Relaxed point defects in GaAl3N4 (Pmn21)

Each is one defect in a periodic cell, named by the atoms that it adds and removes. Nearby atoms may have rearranged, and its site needn't be the most stable one. Unless it was free, the lattice is the bulk crystal's, which may come from another functional.

One interstitial Cl atom (Al24ClGa8N32, charge -1), loosely relaxed in r2SCAN:
65
Lattice="6.2475 5.4102 -5.0394 6.2475 -5.4102 -5.0394 -6.2475 5.4102 -5.0394" pbc="T T T"
Ga 3.16 6.293 -12.594
Al 4.616 3.566 -12.375
Al 7.785 3.633 -12.436
N 6.131 4.486 -12.125
N 1.705 8.868 -11
N 6.241 0.962 -10.712
N 1.566 3.6 -10.692
N 3.102 0.875 -10.638
N 9.402 0.892 -10.63
N 3.127 6.294 -10.631
N 4.471 3.484 -10.452
N 7.95 3.535 -10.512
Ga 6.198 4.505 -10.212
Al 7.83 1.749 -10.077
Al 1.517 1.79 -10.087
Ga 0.002 4.528 -10.052
Al 1.566 7.245 -10.116
Al 4.65 1.722 -10.034
Al 3.039 4.516 -10.025
Cl 0.834 -0.403 -9.161
N 9.413 -0.963 -8.163
N 7.787 1.719 -8.225
N -1.483 1.822 -8.182
N 4.737 1.756 -8.167
N 3.065 4.538 -8.162
N -1.524 7.284 -8.173
N 1.505 7.308 -8.19
N 3.168 -0.961 -8.107
N 6.267 -0.903 -8.097
N 1.533 1.919 -8.111
N 6.241 4.521 -8.097
N 0.001 4.561 -8.089
Al 7.909 3.531 -7.805
Al 4.588 3.559 -7.738
Al -1.542 3.623 -7.552
Al -0.006 6.37 -7.564
Ga 3.108 6.369 -7.552
Al 4.71 -1.792 -7.525
Al 7.828 -1.791 -7.541
Ga 3.116 0.903 -7.536
Al 6.264 0.891 -7.536
Al 1.551 3.67 -7.509
Ga -3.111 6.315 -7.548
Al 0.005 0.925 -7.394
N 6.195 -4.282 -5.955
Ga 6.247 4.525 -5.986
N 4.612 3.571 -5.799
N -1.618 3.638 -5.667
N 4.675 -1.793 -5.645
N 3.141 0.926 -5.577
N 6.248 0.962 -5.645
N 1.621 3.658 -5.631
N 0.007 1.11 -5.473
Al 4.71 -3.584 -5.072
Al 3.182 -0.874 -5.035
Al -1.611 1.876 -5.039
Al 1.615 1.883 -5.029
Al 4.702 1.854 -5.038
Al -3.204 4.484 -5.044
Ga -0.009 4.519 -5.024
Al 3.177 4.512 -5.031
N 3.198 -0.909 -3.178
N -1.601 1.89 -3.189
N 1.602 1.876 -3.169
Al -0.008 1.044 -2.763

One interstitial Cl atom (Al24ClGa8N32, charge +1), loosely relaxed in r2SCAN:
65
Lattice="6.2475 5.4102 -5.0394 6.2475 -5.4102 -5.0394 -6.2475 5.4102 -5.0394" pbc="T T T"
N 6.259 4.538 -13.14
Al 4.696 3.622 -12.586
Al 7.823 3.625 -12.61
Ga 3.148 6.348 -12.592
Al 1.589 1.747 -11.103
N 1.609 3.694 -10.914
N 3.19 0.845 -10.804
N 6.254 0.997 -10.693
N 4.627 3.588 -10.696
N 7.864 3.594 -10.721
N 1.607 9.014 -10.695
N 9.395 0.937 -10.612
N 3.126 6.329 -10.631
Al 4.651 1.807 -10.094
Al 7.827 1.825 -10.069
Ga 6.249 4.441 -10.065
Al 3.116 4.528 -10.086
Ga 0.024 4.551 -10.09
Al 1.572 7.239 -10.076
Ga 0.016 9.952 -10.089
Cl 1.56 2.4 -9.06
N 3.141 -0.929 -8.187
N 9.441 -0.891 -8.194
N -1.449 1.816 -8.176
N 4.686 1.822 -8.181
N 7.787 1.827 -8.181
N -1.462 7.283 -8.2
N 1.54 7.266 -8.186
N 6.207 -0.837 -8.128
N 6.247 4.444 -8.133
N 3.124 4.521 -8.136
N 0.021 4.572 -8.063
Al 7.821 -1.666 -7.749
Al 4.702 -1.793 -7.552
Al 6.252 0.949 -7.562
Al -1.516 3.591 -7.553
Al 4.668 3.602 -7.552
N 1.556 1.746 -7.487
Al 7.817 3.591 -7.544
Al 0.03 6.379 -7.541
Ga 3.125 6.367 -7.531
Al -0.072 0.84 -7.377
Ga 3.246 0.815 -7.39
Al 1.579 3.774 -7.318
N 6.196 -4.513 -5.842
N 4.693 -1.819 -5.659
N 6.262 0.984 -5.672
N -1.589 3.593 -5.671
N 4.657 3.601 -5.667
N -0.028 0.922 -5.496
N 1.607 3.659 -5.459
N 3.175 0.871 -5.433
Al 4.749 -3.604 -5.052
Al -3.117 4.518 -5.061
Al 3.149 -0.967 -5.025
Al -1.596 1.838 -5.019
Al 1.575 1.808 -5.002
Al 4.736 1.847 -5.025
Ga -0.057 4.58 -5.019
Al 3.192 4.562 -5.011
N 3.15 -1.035 -3.161
N -1.56 1.87 -3.161
N 1.541 1.807 -3.016
Al -0.123 0.83 -2.678
Ga 3.299 0.798 -2.678

One interstitial Cl atom (Al24ClGa8N32, charge +3, atomic moments summing to 1.4 μB), loosely relaxed in r2SCAN:
65
Lattice="6.2475 5.4102 -5.0394 6.2475 -5.4102 -5.0394 -6.2475 5.4102 -5.0394" pbc="T T T"
N 6.166 4.547 -13.09
Al 4.601 3.644 -12.542
Ga 3.081 6.317 -12.537
Al 7.483 3.471 -12.428
N 6.248 1.064 -10.677
N 1.539 3.583 -10.682
N 4.604 3.617 -10.658
N 1.471 8.989 -10.729
N 9.326 0.905 -10.564
N 3.076 0.983 -10.637
N 7.815 3.622 -10.629
N 3.029 6.233 -10.575
Ga 0.014 4.582 -10.083
Al 1.503 1.841 -10.024
Al 7.811 1.846 -10.008
Al 4.653 1.85 -10.048
Al 3.047 4.454 -10.028
Ga 6.198 4.518 -10.021
Al 1.52 7.226 -10.048
Ga -0.074 9.93 -10.016
Cl 3.068 -0.86 -8.165
N 9.326 -0.925 -8.153
N 4.695 1.879 -8.151
N 0.007 4.59 -8.157
N 1.485 7.245 -8.151
N 6.224 -0.869 -8.069
N -1.575 1.841 -8.136
N 7.734 1.812 -8.143
N 1.454 1.884 -8.126
N 3.082 4.47 -8.137
N 6.211 4.533 -8.086
N -1.549 7.284 -8.139
Al -1.542 3.657 -7.845
Al 7.711 3.573 -7.581
Al 7.809 -1.781 -7.513
Al -0.058 0.945 -7.496
Al 6.199 0.952 -7.5
Al 1.499 3.676 -7.528
Al 4.664 3.67 -7.517
Al -0.051 6.342 -7.534
Ga 3.045 6.293 -7.461
Al 4.913 -1.972 -7.392
Ga 3.08 1.331 -7.357
N -1.345 4.023 -5.967
N 6.223 -4.462 -5.583
N 4.613 -1.803 -5.562
N -0.052 0.959 -5.607
N 6.194 0.993 -5.633
N 1.576 3.617 -5.634
N 4.606 3.609 -5.633
N 3.071 0.96 -5.493
Al -3.312 4.603 -5.534
N -2.029 3.232 -5.192
Al 4.646 -3.633 -4.987
Al 3.068 -0.854 -4.995
Al 1.47 1.855 -4.966
Al 4.67 1.858 -4.975
Al 3.111 4.514 -4.994
Ga 0.194 4.715 -4.941
Al -1.642 1.469 -4.833
N 1.452 1.865 -3.096
N 3.056 -0.908 -3.049
N -1.546 1.734 -2.993
Ga 3.082 1.015 -2.547
Al 0.013 0.871 -2.419

One interstitial Cl atom (Al24ClGa8N32, charge +5), loosely relaxed in r2SCAN:
65
Lattice="6.2475 5.4102 -5.0394 6.2475 -5.4102 -5.0394 -6.2475 5.4102 -5.0394" pbc="T T T"
N 6.299 4.559 -13.173
Al 4.822 3.552 -12.656
Al 7.831 3.617 -12.598
Al 1.547 1.701 -11.025
Al 3.174 4.593 -11.006
N 4.666 3.574 -10.76
N 3.15 0.888 -10.677
N 6.242 0.969 -10.695
N 7.848 3.582 -10.72
N 3.121 6.366 -10.707
N 1.589 9 -10.722
N 9.371 0.874 -10.636
N 1.657 3.539 -10.34
Al 4.694 1.821 -10.077
Al 7.794 1.822 -10.088
Ga 6.248 4.484 -10.108
Al 1.568 7.231 -10.084
Ga 0.051 9.934 -10.08
Ga -0.087 4.557 -9.951
Cl 2.487 3.028 -8.974
Al 7.754 -1.778 -8.27
N 3.13 -0.943 -8.18
N 4.736 1.8 -8.154
N 7.742 1.844 -8.212
N -1.477 1.858 -8.223
N 6.203 4.48 -8.154
N -1.484 7.228 -8.212
N 1.52 7.241 -8.193
N 6.196 -0.879 -8.055
N 9.394 -0.919 -7.974
N -0.026 4.539 -7.988
N 1.635 2.062 -7.933
N 2.963 4.241 -7.93
Al -0.042 0.905 -7.57
Ga 9.37 1.109 -7.635
Al 7.787 3.615 -7.569
Ga -2.96 6.211 -7.621
Ga 3.082 6.412 -7.554
Al 4.672 -1.824 -7.531
Al 6.279 0.907 -7.513
Al 4.778 3.527 -7.458
Al -1.593 3.607 -7.536
Al 0.013 6.357 -7.537
Ga 3.258 0.794 -7.44
Al 1.318 3.753 -7.016
N 6.192 -4.494 -5.744
N 4.679 -1.827 -5.65
N 0.025 0.97 -5.677
N -1.626 3.59 -5.655
N 6.277 0.918 -5.634
N 4.671 3.584 -5.598
N 3.145 0.866 -5.518
N 1.589 3.591 -5.204
Al 4.714 -3.593 -5.065
Al -1.575 1.816 -5.064
Al 3.124 -0.968 -5.033
Al 1.58 1.664 -4.95
Al 4.724 1.789 -5.032
Al -3.163 4.5 -5.036
Ga -0.221 4.635 -4.941
Al 3.249 4.556 -4.948
N 3.114 -0.989 -3.159
N -1.578 1.812 -3.183
N 1.516 1.782 -2.936
Al -0.156 0.821 -2.59

One interstitial Cl atom (Al24ClGa8N32, atomic moments summing to 0.7 μB), loosely relaxed in r2SCAN:
65
Lattice="6.2475 5.4102 -5.0394 6.2475 -5.4102 -5.0394 -6.2475 5.4102 -5.0394" pbc="T T T"
N 6.286 4.57 -13.137
Al 4.722 3.642 -12.593
Al 7.836 3.633 -12.611
Ga 3.147 6.343 -12.578
Al 1.58 1.826 -11.11
N 1.634 3.745 -10.986
N 3.174 0.881 -10.806
N 6.251 1.016 -10.697
N 4.633 3.592 -10.708
N 7.879 3.598 -10.721
N 1.609 9.019 -10.689
N 9.4 0.944 -10.628
N 3.112 6.33 -10.621
Al 4.647 1.819 -10.105
Al 7.833 1.824 -10.073
Ga 6.248 4.43 -10.068
Ga 0.069 4.529 -10.098
Al 3.101 4.512 -10.114
Al 1.572 7.243 -10.071
Cl 1.131 2.11 -9.068
N 3.145 -0.911 -8.186
N 9.475 -0.878 -8.213
N 4.703 1.821 -8.192
N 7.788 1.825 -8.183
N 3.108 4.463 -8.176
N -1.439 7.296 -8.188
N 1.543 7.266 -8.183
N 6.193 -0.831 -8.138
N -1.478 1.805 -8.141
N 6.253 4.428 -8.143
N 0.038 4.557 -8.062
Al 7.835 -1.642 -7.806
Al 6.256 0.945 -7.559
Al -1.518 3.592 -7.552
Al 4.674 3.593 -7.562
Al 4.7 -1.793 -7.547
Al 7.819 3.59 -7.54
Ga 3.122 6.333 -7.548
Al 0.04 6.365 -7.54
Ga 3.262 0.835 -7.379
Al 1.598 3.669 -7.354
Al -0.003 0.887 -7.346
N 1.661 1.773 -7.081
N 4.71 -1.829 -5.652
N 6.275 0.984 -5.67
N -1.597 3.609 -5.67
N 4.66 3.596 -5.674
N 3.241 0.842 -5.369
N -0.083 0.903 -5.425
N 1.604 3.727 -5.43
Al 4.765 -3.616 -5.055
Al 1.586 1.819 -5.087
Al -3.123 4.55 -5.064
Ga 6.266 4.567 -5.067
Al 3.174 -0.977 -5.009
Al -1.624 1.849 -5.017
Al 4.762 1.846 -5.011
Ga -0.059 4.598 -5.028
Al 3.2 4.575 -5.022
N -1.586 1.878 -3.166
N 3.148 -1.028 -3.143
N 1.551 1.831 -3.051
Al -0.104 0.842 -2.764
Ga 3.282 0.83 -2.701
N -0.085 0.874 -0.902

One interstitial Cl atom (Al24ClGa8N32, charge +2, atomic moments summing to 0.7 μB), loosely relaxed in r2SCAN:
65
Lattice="6.2475 5.4102 -5.0394 6.2475 -5.4102 -5.0394 -6.2475 5.4102 -5.0394" pbc="T T T"
N 6.164 4.55 -13.088
Al 4.602 3.64 -12.541
Ga 3.09 6.325 -12.529
Al 7.491 3.476 -12.433
N 6.256 1.065 -10.68
N 1.533 3.587 -10.684
N 4.603 3.605 -10.658
N 1.46 9.025 -10.742
N 9.329 0.906 -10.559
N 3.046 0.992 -10.634
N 7.818 3.617 -10.633
N 3.038 6.218 -10.574
Al 4.644 1.826 -10.06
Al 1.546 7.257 -10.065
Al 1.498 1.843 -10.025
Al 7.807 1.838 -10.006
Al 3.046 4.45 -10.029
Ga 6.198 4.512 -10.026
Ga -0.064 9.938 -10.022
Cl 3.069 -0.847 -8.164
N 4.696 1.875 -8.155
N 0.005 4.592 -8.158
N 1.491 7.25 -8.16
N 6.229 -0.875 -8.086
N 9.331 -0.923 -8.149
N 7.739 1.816 -8.14
N -1.571 1.861 -8.128
N 1.451 1.886 -8.125
N 3.079 4.462 -8.137
N 6.207 4.532 -8.092
N -1.549 7.282 -8.142
Al -1.539 3.676 -7.729
Al 7.713 3.583 -7.58
Al 7.805 -1.78 -7.518
Al 6.206 0.943 -7.512
Al -0.06 0.951 -7.492
Al 1.495 3.675 -7.522
Al 4.663 3.665 -7.518
Al -0.046 6.342 -7.533
Ga 3.049 6.289 -7.461
Al 4.91 -1.98 -7.422
Ga 3.079 1.328 -7.357
N -1.41 4.104 -5.918
N 6.212 -4.452 -5.572
N 4.615 -1.799 -5.593
N -0.035 0.949 -5.606
N 6.205 1.001 -5.64
N 1.599 3.609 -5.634
N 4.607 3.614 -5.632
Al -3.23 4.574 -5.566
N 3.082 0.955 -5.493
N -2.121 3.171 -5.171
Al 4.643 -3.61 -4.981
Al 3.08 -0.864 -4.996
Ga 6.251 -0.826 -5.042
Al 1.482 1.854 -4.968
Al 4.678 1.861 -4.98
Al 3.109 4.514 -4.991
Ga 0.141 4.663 -4.994
Al -1.622 1.496 -4.829
N 3.053 -0.911 -3.074
N 1.453 1.861 -3.097
N -1.541 1.707 -2.972
Ga 3.081 1.003 -2.536
Al 0.015 0.866 -2.407

One interstitial Cl atom (Al24ClGa8N32, charge +4, atomic moments summing to 0.7 μB), loosely relaxed in r2SCAN:
65
Lattice="6.2475 5.4102 -5.0394 6.2475 -5.4102 -5.0394 -6.2475 5.4102 -5.0394" pbc="T T T"
N 6.187 4.547 -13.092
Al 4.619 3.656 -12.54
Ga 3.073 6.306 -12.517
Al 7.52 3.488 -12.443
N 3.075 0.991 -10.658
N 1.538 3.58 -10.651
N 4.6 3.609 -10.656
N 1.482 8.98 -10.748
N 9.319 0.89 -10.569
N 6.249 1.057 -10.643
N 7.812 3.626 -10.627
N 3.038 6.24 -10.55
Ga 0.057 4.611 -10.055
Al 1.507 1.827 -10.008
Al 4.646 1.848 -10.03
Al 7.817 1.851 -10.01
Al 3.054 4.453 -10.014
Ga 6.182 4.508 -10.03
Al 1.526 7.236 -10.029
Ga -0.052 9.926 -10.015
Cl 3.124 -0.924 -8.253
N 9.325 -0.929 -8.135
N -1.579 1.803 -8.138
N 7.727 1.787 -8.147
N 1.456 1.874 -8.109
N 4.685 1.872 -8.131
Al -1.586 3.616 -8.142
N 3.065 4.472 -8.123
N 6.182 4.541 -8.095
N -0.03 4.568 -8.087
N 1.471 7.238 -8.132
N -1.533 7.294 -8.141
N 6.219 -0.874 -8.01
Al 7.635 3.529 -7.599
Al 7.811 -1.779 -7.483
Al -0.055 0.933 -7.483
Al 6.19 0.952 -7.477
Al 1.497 3.663 -7.5
Al 4.642 3.666 -7.509
Al -0.057 6.345 -7.5
Ga 3.037 6.294 -7.463
Ga 3.076 1.273 -7.372
Al 4.896 -1.946 -7.297
N -1.341 4.165 -5.874
Al -3.328 4.627 -5.879
N 6.228 -4.466 -5.595
N -0.051 0.956 -5.594
N 6.202 0.997 -5.61
N 1.575 3.62 -5.609
N 4.617 3.611 -5.626
N 3.068 0.962 -5.493
N -1.935 3.187 -5.503
N 4.604 -1.804 -5.414
Al 4.643 -3.705 -4.983
Al 3.013 -0.821 -4.981
Al 1.468 1.86 -4.961
Al 4.672 1.864 -4.975
Al 3.126 4.502 -4.979
Ga 0.284 4.751 -4.853
Al -1.633 1.461 -4.818
N 1.443 1.877 -3.095
N 3.025 -0.901 -2.955
N -1.558 1.794 -2.996
Ga 3.088 1.11 -2.563
Al 0 0.881 -2.43
